Relaxed structures from a DFT study of As on Si's site next to F on O's site in SiO2 (P3221)

They can include metastable forms, forms that only their symmetry keeps from distorting, and reference structures, such as a clean host or a free molecule. Many lattices were held, and may come from another functional. Learned potentials proposed many of the starting structures, and made any amorphous part.

A supercell with the defect (1 As, 1 F, 47 O and 23 Si atoms), relaxed in HSE06:
72
Lattice="0 -8.5203 -5.416 0 8.5203 -5.416 9.8384 0 -5.416" pbc="T T T"
O 8.199 0.658 -13.814
O 6.319 -1.097 -13.268
O 8.617 3.159 -13.2
Si 9.723 -4.2 -12.688
Si 7.286 0.026 -12.637
Si 9.623 4.267 -12.613
O 8.725 -3.138 -12.011
O 6.378 1.164 -11.955
O 8.746 5.449 -11.968
O 3.273 -0.6 -11.551
O 8.241 -0.618 -11.51
O 5.722 3.641 -11.453
Si 3.769 -1.978 -10.878
Si 8.7 -2.013 -10.85
Si 6.285 2.283 -10.797
Si 8.662 6.564 -10.816
O 5.21 -1.763 -10.199
As 1.418 1.018 -10.17
O 7.499 -5.937 -10.09
O 2.745 2.205 -10.073
O 7.726 2.565 -10.132
O 2.739 -2.452 -9.734
O 7.677 -2.462 -9.69
O 5.313 1.757 -9.623
O 7.693 6.049 -9.639
Si 1.308 -2.199 -9.056
Si 8.574 -6.41 -9.007
Si 6.224 -2.238 -9.034
Si 8.732 1.997 -9.003
Si 6.245 6.271 -8.978
Si 3.866 1.928 -8.944
O 0.72 -3.582 -8.497
O 5.735 -3.616 -8.364
O 8.178 0.622 -8.383
O 5.78 4.888 -8.306
O 3.488 0.558 -8.162
O 3.895 -5.404 -7.882
O 6.292 -1.108 -7.883
O 3.856 3.149 -7.898
O 1.46 -1.149 -7.839
O 8.878 3.072 -7.807
Si 4.806 -4.263 -7.215
Si 7.22 0.031 -7.23
Si 4.761 4.281 -7.216
Si 2.394 -0.037 -7.129
O 3.865 -3.124 -6.577
O 1.445 1.156 -6.6
O 6.3 1.197 -6.612
O 3.813 5.436 -6.628
O 1.283 -7.492 -6.533
F 0.951 -4.606 -6.196
O 0.723 3.625 -6.058
O 8.117 -0.584 -6.037
O 5.595 3.652 -5.998
O 3.184 -0.684 -5.895
Si 3.759 -2.084 -5.352
Si 1.298 2.265 -5.431
Si 6.126 2.257 -5.411
O 0.33 -1.832 -4.806
O 2.723 2.593 -4.765
O 0.277 6.858 -4.766
O 5.206 -1.811 -4.709
O 0.127 -6.388 -4.381
O 0.313 1.706 -4.284
O 5.111 1.654 -4.319
O 2.764 -2.661 -4.225
Si 1.3 -2.357 -3.627
Si 3.71 2.02 -3.626
O 0.71 -3.69 -2.966
O 3.117 0.662 -3.016
O 1.389 -1.225 -2.484
Si 2.259 -0.032 -1.858

A supercell with the defect (1 As, 1 F, 47 O and 23 Si atoms), relaxed in PBEsol:
72
Lattice="0 -8.5203 -5.416 0 8.5203 -5.416 9.8384 0 -5.416" pbc="T T T"
O 8.178 0.626 -13.841
O 6.289 -1.127 -13.233
O 8.57 3.14 -13.169
Si 9.705 -4.197 -12.688
Si 7.262 0.025 -12.634
Si 9.596 4.266 -12.616
O 8.696 -3.106 -12.044
O 6.34 1.185 -11.98
O 8.712 5.474 -11.997
O 3.265 -0.57 -11.529
O 8.232 -0.577 -11.478
O 5.709 3.674 -11.421
Si 3.778 -1.969 -10.881
Si 8.707 -1.995 -10.852
Si 6.293 2.296 -10.796
Si 8.664 6.58 -10.818
O 5.245 -1.756 -10.23
As 1.438 0.995 -10.164
O 7.763 2.576 -10.169
O 7.543 -5.929 -10.134
O 2.784 2.198 -10.106
O 2.772 -2.467 -9.709
O 7.712 -2.473 -9.662
O 5.359 1.75 -9.583
O 7.726 6.044 -9.61
Si 1.315 -2.214 -9.06
Si 8.578 -6.423 -9.002
Si 6.234 -2.253 -9.035
Si 8.739 1.99 -9.005
Si 6.251 6.254 -8.975
Si 3.881 1.91 -8.94
O 0.717 -3.616 -8.523
O 5.732 -3.653 -8.392
O 8.168 0.595 -8.411
O 5.776 4.845 -8.334
O 3.494 0.514 -8.179
O 3.866 -5.427 -7.853
O 6.266 -1.132 -7.858
O 3.827 3.12 -7.864
O 1.428 -1.165 -7.822
O 8.847 3.058 -7.783
Si 4.792 -4.264 -7.216
Si 7.202 0.035 -7.233
Si 4.746 4.277 -7.216
Si 2.379 -0.04 -7.127
O 3.79 5.459 -6.662
O 3.841 -3.097 -6.611
O 1.424 1.176 -6.629
O 6.265 1.22 -6.643
O 1.249 -7.48 -6.548
F 0.928 -4.587 -6.167
O 8.105 -0.547 -6.011
O 0.711 3.656 -6.038
O 5.582 3.686 -5.964
O 3.165 -0.66 -5.86
Si 3.762 -2.078 -5.351
Si 1.305 2.279 -5.434
Si 6.132 2.27 -5.411
O 0.364 -1.819 -4.839
O 2.758 2.604 -4.796
O 0.308 6.867 -4.798
O 5.233 -1.804 -4.733
O 0.172 -6.372 -4.319
O 5.149 1.643 -4.285
O 0.349 1.699 -4.255
O 2.79 -2.688 -4.203
Si 1.303 -2.377 -3.632
Si 3.716 2.007 -3.627
O 0.683 -3.725 -3
O 3.103 0.629 -3.048
O 1.365 -1.257 -2.458
Si 2.237 -0.035 -1.861

A supercell with the defect (1 As, 1 F, 47 O and 23 Si atoms), relaxed in RPBE:
72
Lattice="0 -8.5203 -5.416 0 8.5203 -5.416 9.8384 0 -5.416" pbc="T T T"
O 8.176 0.616 -13.851
O 6.269 -1.128 -13.23
O 8.554 3.133 -13.151
Si 9.71 -4.208 -12.68
Si 7.253 0.025 -12.635
Si 9.589 4.267 -12.615
O 8.689 -3.115 -12.043
O 6.328 1.193 -11.985
O 8.691 5.482 -12.015
O 3.273 -0.558 -11.526
O 8.227 -0.574 -11.473
O 5.7 3.689 -11.406
Si 3.784 -1.965 -10.879
Si 8.707 -1.998 -10.848
Si 6.293 2.304 -10.79
Si 8.665 6.58 -10.82
O 5.261 -1.745 -10.237
As 1.441 1.011 -10.182
O 7.77 2.591 -10.163
O 7.559 -5.912 -10.149
O 2.802 2.221 -10.128
O 2.792 -2.476 -9.692
O 7.722 -2.488 -9.647
O 5.37 1.743 -9.568
O 7.734 6.036 -9.602
Si 1.319 -2.232 -9.059
Si 8.576 -6.42 -8.999
Si 6.233 -2.265 -9.029
Si 8.742 1.98 -8.998
Si 6.247 6.254 -8.982
Si 3.88 1.91 -8.943
O 0.72 -3.643 -8.531
O 5.717 -3.676 -8.405
O 8.165 0.572 -8.422
O 5.766 4.835 -8.353
O 3.487 0.501 -8.193
O 3.806 3.114 -7.852
O 3.838 -5.445 -7.83
O 1.406 -1.172 -7.819
O 6.255 -1.151 -7.835
O 8.848 3.033 -7.755
Si 4.773 -4.27 -7.213
Si 7.197 0.029 -7.229
Si 4.736 4.278 -7.22
Si 2.364 -0.039 -7.132
O 3.776 5.464 -6.667
O 1.246 -7.462 -6.582
O 3.818 -3.09 -6.625
O 1.404 1.187 -6.647
O 6.255 1.222 -6.649
F 0.956 -4.566 -6.159
O 8.111 -0.531 -5.996
O 0.711 3.676 -6.024
O 5.587 3.701 -5.964
O 3.155 -0.646 -5.855
Si 3.759 -2.07 -5.356
Si 1.305 2.285 -5.436
Si 6.139 2.279 -5.413
O 0.372 -1.81 -4.843
O 5.243 -1.79 -4.755
O 2.769 2.607 -4.805
O 0.323 6.849 -4.814
O 0.18 -6.349 -4.302
O 5.169 1.648 -4.269
O 0.357 1.687 -4.251
O 2.801 -2.694 -4.195
Si 1.304 -2.384 -3.631
Si 3.719 1.999 -3.626
O 3.116 0.6 -3.071
O 0.684 -3.743 -3.01
O 1.352 -1.268 -2.445
Si 2.239 -0.038 -1.871

A supercell with the defect (1 As, 1 F, 47 O and 23 Si atoms), relaxed in r2SCAN:
72
Lattice="0 -8.5203 -5.416 0 8.5203 -5.416 9.8384 0 -5.416" pbc="T T T"
O 8.181 0.64 -13.833
O 6.302 -1.115 -13.247
O 8.593 3.144 -13.183
Si 9.73 -4.203 -12.677
Si 7.272 0.025 -12.635
Si 9.603 4.27 -12.619
O 8.724 -3.12 -12.031
O 6.367 1.18 -11.964
O 8.721 5.463 -11.986
O 3.27 -0.581 -11.546
O 8.237 -0.599 -11.497
O 5.727 3.665 -11.444
Si 3.783 -1.964 -10.881
Si 8.713 -2.002 -10.855
Si 6.291 2.297 -10.794
Si 8.668 6.564 -10.809
O 5.242 -1.753 -10.223
As 1.401 1.02 -10.173
O 7.5 -5.925 -10.103
O 2.745 2.197 -10.086
O 7.741 2.57 -10.132
O 7.706 -2.467 -9.678
O 2.773 -2.447 -9.714
O 5.321 1.766 -9.612
O 7.712 6.043 -9.617
Si 1.325 -2.216 -9.05
Si 8.561 -6.416 -9.007
Si 6.239 -2.245 -9.04
Si 8.743 1.991 -8.995
Si 6.248 6.261 -8.975
Si 3.862 1.92 -8.944
O 0.744 -3.611 -8.496
O 5.733 -3.635 -8.393
O 8.181 0.603 -8.39
O 5.766 4.866 -8.324
O 3.492 0.536 -8.169
O 3.89 -5.42 -7.867
O 6.291 -1.128 -7.868
O 3.825 3.138 -7.886
O 1.449 -1.161 -7.825
O 8.883 3.056 -7.782
Si 4.807 -4.262 -7.223
Si 7.219 0.026 -7.225
Si 4.739 4.28 -7.221
Si 2.389 -0.039 -7.124
O 3.86 -3.108 -6.601
O 1.441 1.173 -6.617
O 6.289 1.204 -6.63
O 3.8 5.454 -6.644
O 1.258 -7.487 -6.543
F 0.949 -4.584 -6.158
O 0.712 3.647 -6.052
O 8.116 -0.57 -6.013
O 5.571 3.66 -5.989
O 3.174 -0.673 -5.872
Si 3.763 -2.083 -5.354
Si 1.301 2.281 -5.437
Si 6.119 2.259 -5.415
O 0.357 -1.822 -4.828
O 2.738 2.609 -4.781
O 0.301 6.832 -4.779
O 5.223 -1.811 -4.724
O 0.125 -6.373 -4.372
O 5.119 1.639 -4.311
O 0.332 1.707 -4.275
O 2.781 -2.677 -4.215
Si 1.304 -2.37 -3.633
Si 3.708 2.014 -3.63
O 0.686 -3.707 -2.992
O 3.093 0.65 -3.039
O 1.377 -1.248 -2.469
Si 2.242 -0.034 -1.862
